Relaxed structures: I41md NbAs(001) on Cmcm Fe3Al2Si4(010)

9 cells of NbAs(001) on 3 of Fe3Al2Si4(010), with [010] along [10-1]; the film is strained by +2.5% and −1.7% in the plane and −0.2% along its normal. The learned potential PET-MAD placed the film on the substrate, for up to three pairs of terminations. DFT then relaxed up to 6 Å on each side of the interface, with the rest of the substrate held and the rest of the film rigid, and the same atoms of each slab alone.

The interface (24 Al, 36 As, 36 Fe, 36 Nb and 48 Si atoms), relaxed in r2SCAN+rVV10:
180
Lattice="3.6206 9.9613 0 -10.862 0 0 0 0 35.84" pbc="T T F"
Si -7.242 7.465 6.835
Si -3.621 7.465 6.835
Si 0 7.465 6.835
Al -9.053 1.132 6.982
Al -5.433 1.132 6.982
Al -1.812 1.132 6.982
Al -9.057 3.851 6.981
Al -5.436 3.851 6.981
Al -1.816 3.851 6.981
Fe -7.241 2.492 8.02
Fe -3.62 2.492 8.02
Fe 0.001 2.492 8.02
Fe -5.436 6.24 8.057
Fe -1.815 6.24 8.057
Fe 1.806 6.24 8.057
Fe -5.434 8.706 8.052
Fe -1.813 8.706 8.052
Fe 1.807 8.706 8.052
Si -7.242 0.136 8.349
Si -3.622 0.136 8.349
Si -0.001 0.136 8.349
Si -7.244 4.848 8.35
Si -3.623 4.848 8.35
Si -0.002 4.848 8.35
Si -7.242 7.475 9.153
Si -3.621 7.475 9.153
Si 0 7.475 9.153
Si -9.052 2.491 9.38
Si -5.431 2.491 9.38
Si -1.81 2.491 9.38
Si -5.432 5.119 10.069
Si -1.811 5.119 10.069
Si 1.809 5.119 10.069
Si -5.432 9.823 10.068
Si -1.811 9.823 10.068
Si 1.809 9.823 10.068
Fe -7.242 1.246 10.438
Fe -3.622 1.246 10.438
Fe -0.001 1.246 10.438
Fe -7.242 3.737 10.439
Fe -3.621 3.737 10.439
Fe -0.001 3.737 10.439
Fe -5.431 7.473 10.484
Fe -1.81 7.473 10.484
Fe 1.81 7.473 10.484
Al -7.242 6.062 11.56
Al -3.621 6.062 11.56
Al 0 6.062 11.56
Al -7.242 8.885 11.561
Al -3.622 8.885 11.561
Al -0.001 8.885 11.561
Si -9.053 2.492 11.706
Si -5.432 2.492 11.706
Si -1.812 2.492 11.706
Si -5.433 7.469 12.777
Si -1.814 7.475 12.795
Si 1.814 7.483 12.802
Al -7.25 1.099 12.96
Al -3.597 1.087 12.953
Al 0.002 1.08 12.995
Al -7.282 3.882 12.956
Al -3.614 3.887 12.959
Al 0.013 3.892 12.965
Fe -5.449 2.497 13.996
Fe -3.624 6.226 14.033
Fe -9.116 2.506 14.105
Fe -1.719 2.5 14.078
Fe -7.274 6.264 14.065
Fe 0.008 6.265 14.067
Fe -3.609 8.71 14.056
Fe -0.012 8.726 14.08
Fe -7.224 8.757 14.098
Si -5.481 4.849 14.412
Si -1.799 4.848 14.442
Si -1.824 0.147 14.522
Si -9.009 0.167 14.499
Si -5.424 0.18 14.463
Si -9.054 4.828 14.499
Si -5.437 7.483 15.108
Si -1.823 7.488 15.164
Si 1.814 7.492 15.173
Si -3.632 2.42 15.287
Si -7.244 2.514 15.401
Si 0.04 2.433 15.802
Si -3.696 5.092 16.05
Si 0.013 5.234 16.1
Si -7.276 5.214 16.174
Si -3.535 9.733 16.163
Si -7.134 9.923 16.206
Si -0.103 9.806 16.25
Fe -5.485 3.74 16.423
Fe -3.673 7.422 16.429
Fe -5.489 1.29 16.483
Fe -1.932 1.267 16.506
Fe -1.798 3.736 16.456
Fe -7.187 7.537 16.463
Fe -0.028 7.489 16.527
Fe -8.85 1.231 16.589
Fe -9.04 3.764 16.604
Al 1.935 8.929 17.409
Al -2.011 5.965 17.498
Si -3.66 2.804 17.576
Al -5.472 6.04 17.642
Al 1.774 6.337 17.689
Al -1.858 8.568 17.738
Al -5.31 8.863 17.68
Si -7.215 2.783 17.858
Si 0.035 3.812 18.089
Nb -9.585 1.624 19.125
Nb -6.451 0.482 19.356
Nb -1.886 2.625 19.372
Nb -5.29 3.629 19.43
Nb -7.245 8.027 19.445
Nb 0.41 9.213 19.438
Nb -3.856 7.074 19.507
Nb -8.534 4.662 19.604
Nb -0.689 5.935 19.688
As -0.943 0.374 20.279
As -5.021 9.286 20.312
As -4.195 1.474 20.365
As -2.987 4.789 20.388
As -6.215 5.862 20.369
As -1.76 8.241 20.425
As -7.457 2.534 20.503
As 1.481 7.036 20.463
As 0.196 3.653 20.599
Nb -4.606 5.346 22.347
Nb -3.404 8.702 22.349
Nb -6.615 9.787 22.336
Nb -2.57 0.924 22.351
Nb -5.799 2.015 22.383
Nb -1.425 4.247 22.445
Nb -7.805 6.446 22.393
Nb -0.174 7.573 22.412
Nb -9.018 3.131 22.476
As -3.613 3.127 23.343
As -2.414 6.486 23.341
As -5.6 7.576 23.318
As 2.053 8.68 23.335
As -1.171 9.781 23.349
As -8.022 0.911 23.356
As -0.384 2.015 23.358
As -6.792 4.241 23.351
As 0.823 5.364 23.37
Nb -0.98 0.372 25.284
Nb -4.198 1.479 25.284
Nb -7.417 2.586 25.284
Nb 0.227 3.693 25.284
Nb -2.991 4.8 25.284
Nb -6.21 5.906 25.284
Nb 1.434 7.013 25.284
Nb -1.784 8.12 25.284
Nb -5.003 9.227 25.284
As -6.41 0.371 26.265
As -9.629 1.478 26.265
As -1.985 2.584 26.265
As -5.204 3.691 26.265
As -8.422 4.798 26.265
As -0.778 5.905 26.265
As -3.997 7.012 26.265
As -7.215 8.118 26.265
As 0.428 9.225 26.265
Nb -8.018 0.922 28.276
Nb -0.375 2.029 28.276
Nb -3.593 3.135 28.276
Nb -6.812 4.242 28.276
Nb 0.832 5.349 28.276
Nb -2.386 6.456 28.276
Nb -5.605 7.562 28.276
Nb 2.039 8.669 28.276
Nb -1.18 9.776 28.276
As -2.589 0.921 29.188
As -5.807 2.027 29.188
As -9.026 3.134 29.188
As -1.382 4.241 29.188
As -4.601 5.348 29.188
As -7.819 6.455 29.188
As -0.175 7.562 29.188
As -3.394 8.668 29.188
As -6.612 9.775 29.188

The strained slab of I41md NbAs(001) alone (36 As and 36 Nb atoms), relaxed in r2SCAN+rVV10:
72
Lattice="3.6206 9.9613 0 -10.862 0 0 0 0 22.4" pbc="T T F"
Nb -1.935 2.715 6.223
Nb -5.131 3.752 6.17
Nb -8.485 4.809 6.17
Nb -0.808 5.847 6.227
Nb -9.573 1.61 6.404
Nb -4.037 6.97 6.427
Nb 0.441 9.267 6.392
Nb -6.364 0.44 6.519
Nb -7.244 8.127 6.511
As -4.997 9.27 6.695
As -0.975 0.48 6.944
As -1.762 8.088 6.932
As -4.112 1.597 7.045
As -6.261 5.836 7.045
As 1.367 6.972 7.046
As -7.352 2.73 7.051
As -2.983 4.79 7.143
As 0.235 3.774 7.153
Nb -3.389 8.711 8.949
Nb -2.566 0.967 9.049
Nb -0.18 7.601 9.048
Nb -6.597 9.817 8.954
Nb -5.782 2.077 9.058
Nb -9.003 3.181 9.08
Nb -1.375 4.284 9.113
Nb -4.605 5.387 9.077
Nb -7.827 6.49 9.058
As -8.003 0.947 10.001
As -0.351 2.051 10.025
As -3.584 3.171 10.038
As -6.804 4.284 10.035
As 0.837 5.397 10.039
As -2.396 6.517 10.025
As -5.604 7.619 10.001
As 2.052 8.714 10.015
As -1.177 9.815 10.015
Nb -0.971 0.41 11.966
Nb -4.189 1.517 11.966
Nb -7.407 2.624 11.966
Nb 0.236 3.731 11.966
Nb -2.982 4.837 11.966
Nb -6.2 5.944 11.966
Nb 1.443 7.051 11.966
Nb -1.775 8.158 11.966
Nb -4.994 9.265 11.966
As -6.401 0.409 12.947
As -9.62 1.515 12.947
As -1.976 2.622 12.947
As -5.194 3.729 12.947
As -8.413 4.836 12.947
As -0.769 5.943 12.947
As -3.987 7.05 12.947
As -7.206 8.156 12.947
As 0.438 9.263 12.947
Nb -8.009 0.96 14.958
Nb -0.366 2.066 14.958
Nb -3.584 3.173 14.958
Nb -6.802 4.28 14.958
Nb 0.841 5.387 14.958
Nb -2.377 6.494 14.958
Nb -5.595 7.6 14.958
Nb 2.048 8.707 14.958
Nb -1.17 9.814 14.958
As -2.58 0.959 15.87
As -5.798 2.065 15.87
As -9.017 3.172 15.87
As -1.373 4.279 15.87
As -4.591 5.386 15.87
As -7.81 6.492 15.87
As -0.166 7.599 15.87
As -3.385 8.706 15.87
As -6.603 9.813 15.87

The interface (24 Al, 36 As, 36 Fe, 36 Nb and 48 Si atoms), relaxed in r2SCAN+rVV10:
180
Lattice="3.6206 9.9613 0 -10.862 0 0 0 0 38.4" pbc="T T F"
Si -7.241 2.487 7.698
Si -3.62 2.487 7.698
Si 0.001 2.487 7.698
Al -9.054 1.029 8.824
Al -5.433 1.029 8.824
Al -1.813 1.029 8.824
Al -9.055 3.948 8.828
Al -5.434 3.948 8.828
Al -1.814 3.948 8.828
Si -7.242 7.466 8.855
Si -3.621 7.466 8.855
Si 0 7.466 8.855
Fe -7.245 2.491 10.034
Fe -3.624 2.491 10.034
Fe -0.003 2.491 10.034
Fe -5.434 6.251 10.078
Fe -1.814 6.251 10.078
Fe 1.807 6.251 10.078
Fe -5.433 8.695 10.073
Fe -1.812 8.695 10.073
Fe 1.809 8.695 10.073
Si -7.242 0.145 10.376
Si -3.622 0.145 10.376
Si -0.001 0.145 10.376
Si -7.245 4.836 10.377
Si -3.624 4.836 10.377
Si -0.003 4.836 10.377
Si -7.242 7.475 11.17
Si -3.621 7.475 11.17
Si 0 7.475 11.17
Si -9.054 2.492 11.342
Si -5.433 2.492 11.342
Si -1.812 2.492 11.342
Si -5.431 5.109 12.08
Si -1.811 5.109 12.08
Si 1.81 5.109 12.08
Si -5.431 9.831 12.08
Si -1.81 9.831 12.08
Si 1.81 9.831 12.08
Fe -7.242 1.252 12.454
Fe -3.622 1.252 12.454
Fe -0.001 1.252 12.454
Fe -7.242 3.729 12.454
Fe -3.621 3.729 12.454
Fe -0.001 3.729 12.454
Fe -5.431 7.472 12.497
Fe -1.81 7.472 12.497
Fe 1.811 7.472 12.497
Al -7.241 6.074 13.557
Al -3.621 6.074 13.557
Al 0 6.074 13.557
Al -7.241 8.868 13.557
Al -3.621 8.868 13.557
Al 0 8.868 13.557
Si -9.052 2.49 13.698
Si -5.431 2.49 13.698
Si -1.81 2.49 13.698
Si -5.431 7.471 14.739
Si -1.803 7.466 14.784
Si 1.804 7.475 14.784
Al -7.187 1.119 14.962
Al -3.602 1.105 15.005
Al -0.027 1.099 14.995
Al -7.294 3.861 14.962
Al -3.592 3.881 14.995
Al -0.018 3.874 15.005
Fe -3.641 6.174 16.043
Fe -7.279 6.26 16.019
Fe -3.582 8.68 16.019
Fe -7.22 8.766 16.043
Fe -9.102 2.489 16.06
Fe -5.378 2.489 16.061
Fe -1.812 2.489 16.138
Fe 0.008 6.214 16.122
Fe -0.007 8.725 16.122
Si -8.969 0.167 16.388
Si -5.511 4.812 16.388
Si -5.404 0.19 16.514
Si -1.835 0.161 16.531
Si -9.077 4.788 16.514
Si -1.785 4.817 16.531
Si -5.43 7.47 17.018
Si -1.807 7.453 17.117
Si 1.809 7.486 17.117
Si -7.24 2.488 17.446
Si -10.689 0.015 18.031
Si -3.792 4.962 18.032
Si -7.296 5.271 18.095
Si -3.564 9.667 18.096
Si -3.738 2.445 18.168
Si 0.12 2.532 18.165
Si 0.073 5.098 18.321
Fe -3.697 7.38 18.346
Fe -7.164 7.559 18.346
Si -0.069 9.84 18.32
Fe -8.824 1.202 18.536
Fe -5.657 3.775 18.535
Fe 0.001 7.469 18.491
Fe -5.62 1.187 18.644
Fe -1.787 1.255 18.583
Fe -1.83 3.723 18.584
Fe -8.86 3.789 18.644
Al -2.104 5.953 19.289
Al 2.109 8.987 19.293
Al -5.529 6.11 19.531
Al -5.333 8.827 19.531
Al 1.835 6.516 19.599
Al -1.833 8.425 19.598
Nb -9.485 1.399 20.908
Nb -1.809 2.486 20.867
Nb -4.996 3.573 20.908
Nb -6.259 0.429 21.043
Nb -8.222 4.543 21.038
Nb -0.531 5.871 21.197
Nb 0.533 9.061 21.198
Nb -3.762 7.018 21.297
Nb -7.098 7.915 21.298
As -0.811 0.274 22.017
As -4.003 1.4 22
As 0.385 3.572 22
As -2.807 4.698 22.017
As -7.24 2.487 22.06
As -6.004 5.716 22.09
As -4.855 9.216 22.091
As 1.612 6.847 22.187
As -1.61 8.085 22.187
Nb -2.417 0.823 24.03
Nb -5.624 1.928 24.035
Nb -8.856 3.044 24.036
Nb -1.201 4.148 24.03
Nb -4.398 5.244 24.045
Nb -6.461 9.688 24.045
Nb -7.63 6.331 24.086
Nb 0.001 7.466 24.125
Nb -3.229 8.601 24.086
As -7.858 0.845 25.014
As -0.208 1.938 25
As -3.41 3.034 25
As -6.622 4.127 25.014
As 1.01 5.238 25.026
As -2.218 6.36 25.017
As -5.43 7.466 25.007
As 2.22 8.572 25.017
As -1.008 9.694 25.026
Nb -0.803 0.272 26.952
Nb -4.022 1.379 26.952
Nb -7.24 2.486 26.952
Nb 0.404 3.593 26.952
Nb -2.815 4.699 26.952
Nb -6.033 5.806 26.952
Nb 1.61 6.913 26.952
Nb -1.608 8.02 26.952
Nb -4.826 9.127 26.952
As -6.234 0.271 27.933
As -9.452 1.378 27.933
As -1.809 2.484 27.933
As -5.027 3.591 27.933
As -8.245 4.698 27.933
As -0.602 5.805 27.933
As -3.82 6.912 27.933
As -7.039 8.018 27.933
As 0.605 9.125 27.933
Nb -7.842 0.822 29.945
Nb -0.198 1.929 29.945
Nb -3.417 3.035 29.945
Nb -6.635 4.142 29.945
Nb 1.008 5.249 29.945
Nb -2.21 6.356 29.945
Nb -5.428 7.462 29.945
Nb 2.215 8.569 29.945
Nb -1.003 9.676 29.945
As -2.413 0.821 30.856
As -5.631 1.927 30.856
As -8.849 3.034 30.856
As -1.206 4.141 30.856
As -4.424 5.248 30.856
As -7.643 6.355 30.856
As 0.001 7.462 30.856
As -3.217 8.568 30.856
As -6.436 9.675 30.856

The interface (24 Al, 36 As, 36 Fe, 36 Nb and 48 Si atoms), relaxed in r2SCAN+rVV10:
180
Lattice="3.6206 9.9613 0 -10.862 0 0 0 0 35.84" pbc="T T F"
Al -9.055 1.146 6.564
Al -5.435 1.146 6.564
Al -1.814 1.146 6.564
Al -9.059 3.837 6.566
Al -5.438 3.837 6.566
Al -1.817 3.837 6.566
Fe -7.242 2.492 7.599
Fe -3.622 2.492 7.599
Fe -0.001 2.492 7.599
Fe -5.434 6.177 7.618
Fe -1.813 6.177 7.618
Fe 1.807 6.177 7.618
Fe -5.433 8.769 7.612
Fe -1.812 8.769 7.612
Fe 1.808 8.769 7.612
Si -7.242 0.133 7.909
Si -3.622 0.133 7.909
Si -0.001 0.133 7.909
Si -7.244 4.85 7.911
Si -3.624 4.85 7.911
Si -0.003 4.85 7.911
Si -7.242 7.472 8.383
Si -3.621 7.472 8.383
Si -0.001 7.472 8.383
Si -9.052 2.491 8.945
Si -5.432 2.491 8.945
Si -1.811 2.491 8.945
Si -5.432 5.134 9.611
Si -1.811 5.134 9.611
Si 1.81 5.134 9.611
Si -5.432 9.807 9.609
Si -1.811 9.807 9.609
Si 1.809 9.807 9.609
Fe -7.243 1.243 9.997
Fe -3.623 1.243 9.997
Fe -0.002 1.243 9.997
Fe -7.242 3.739 9.999
Fe -3.622 3.739 9.999
Fe -0.001 3.739 9.999
Fe -5.431 7.474 10.015
Fe -1.811 7.474 10.015
Fe 1.81 7.474 10.015
Al -7.242 6.086 11.077
Al -3.621 6.086 11.077
Al 0 6.086 11.077
Al -7.242 8.861 11.078
Al -3.621 8.861 11.078
Al -0.001 8.861 11.078
Si -9.054 2.491 11.261
Si -5.433 2.491 11.261
Si -1.812 2.491 11.261
Si -5.431 7.471 12.33
Si -1.81 7.471 12.33
Si 1.81 7.471 12.33
Al -7.275 1.087 12.508
Al -3.596 1.088 12.498
Al -0.003 1.084 12.507
Al -7.236 3.898 12.504
Al -3.627 3.897 12.503
Al -0.009 3.903 12.504
Fe -5.409 2.507 13.607
Fe -1.823 2.481 13.613
Fe -7.242 6.221 13.602
Fe -3.628 6.221 13.62
Fe 0.004 6.224 13.583
Fe -7.24 8.721 13.643
Fe -3.644 8.708 13.577
Fe 0.02 8.691 13.567
Fe -9.08 2.49 13.656
Si -5.434 0.105 13.906
Si -1.786 0.169 14.028
Si -9.05 4.834 14.007
Si -5.43 4.819 14.02
Si -1.823 4.837 13.994
Si -9.085 0.159 14.061
Si -5.411 7.458 14.708
Si -1.803 7.46 14.675
Si 1.796 7.486 14.706
Si -7.269 2.508 15.03
Si 0.004 2.449 15.111
Si -3.629 2.531 15.19
Si -0.011 5.145 15.63
Si -3.609 9.812 15.613
Si 0 9.769 15.566
Si -3.647 5.115 15.71
Si -7.227 5.154 15.674
Si -7.282 9.79 15.792
Fe -5.448 1.24 15.863
Fe -1.797 3.739 15.988
Fe -7.231 7.45 15.951
Fe -3.578 7.489 15.975
Fe -0.027 7.463 15.996
Fe -1.844 1.246 16.114
Fe -5.515 3.727 16.137
Fe -9.037 3.786 16.099
Fe -9.054 1.242 16.175
Al 1.792 6.097 17.153
Al -1.779 9.119 17.232
Al -1.795 5.77 17.284
Al -5.447 5.948 17.325
Al -5.312 8.943 17.266
Si -7.052 2.092 17.402
Si -0.057 3.166 17.449
Al 1.618 9.171 17.434
Si -3.916 1.366 17.548
Si -7.248 7.613 18.105
Si -3.472 7.459 18.186
Si -0.072 7.361 18.312
Nb -6.61 3.941 19.369
Nb -7.786 0.539 19.512
Nb -0.161 1.648 19.488
Nb -3.356 2.865 19.476
Nb 0.962 5.036 19.593
Nb -5.402 7.268 19.818
Nb -0.882 9.389 19.775
Nb -2.123 6.183 19.922
Nb 2.13 8.299 19.938
As -8.808 2.774 20.429
As -5.59 1.755 20.451
As -1.179 3.856 20.51
As -4.414 4.97 20.542
As -2.344 0.696 20.567
As -7.644 5.994 20.616
As -6.409 9.5 20.609
As -3.162 8.446 20.741
As 0.037 7.164 20.875
Nb -4.002 1.163 22.526
Nb -7.21 2.245 22.48
Nb 0.452 3.347 22.502
Nb -0.771 0.048 22.596
Nb -2.789 4.457 22.567
Nb -6.004 5.549 22.584
Nb -4.815 8.915 22.633
Nb 1.693 6.635 22.677
Nb -1.61 7.791 22.695
As -9.425 1.174 23.536
As -1.779 2.26 23.532
As -5.004 3.341 23.525
As -8.193 4.408 23.545
As -6.214 0.079 23.551
As -0.566 5.531 23.565
As -3.812 6.661 23.559
As -6.995 7.781 23.56
As 0.636 8.909 23.561
Nb -2.384 0.587 25.488
Nb -5.602 1.693 25.488
Nb -8.82 2.8 25.488
Nb -1.177 3.907 25.488
Nb -4.395 5.014 25.488
Nb -7.614 6.121 25.488
Nb 0.03 7.227 25.488
Nb -3.188 8.334 25.488
Nb -6.407 9.441 25.488
As -7.814 0.585 26.469
As -0.171 1.692 26.469
As -3.389 2.799 26.469
As -6.607 3.906 26.469
As 1.036 5.012 26.469
As -2.182 6.119 26.469
As -5.401 7.226 26.469
As 2.243 8.333 26.469
As -0.975 9.44 26.469
Nb -6.204 0.029 28.48
Nb -9.422 1.136 28.48
Nb -1.779 2.243 28.48
Nb -4.997 3.35 28.48
Nb -8.215 4.456 28.48
Nb -0.572 5.563 28.48
Nb -3.79 6.67 28.48
Nb -7.008 7.777 28.48
Nb 0.635 8.884 28.48
As -0.775 0.028 29.392
As -3.993 1.135 29.392
As -7.211 2.242 29.392
As 0.432 3.349 29.392
As -2.786 4.455 29.392
As -6.005 5.562 29.392
As 1.639 6.669 29.392
As -1.579 7.776 29.392
As -4.798 8.883 29.392
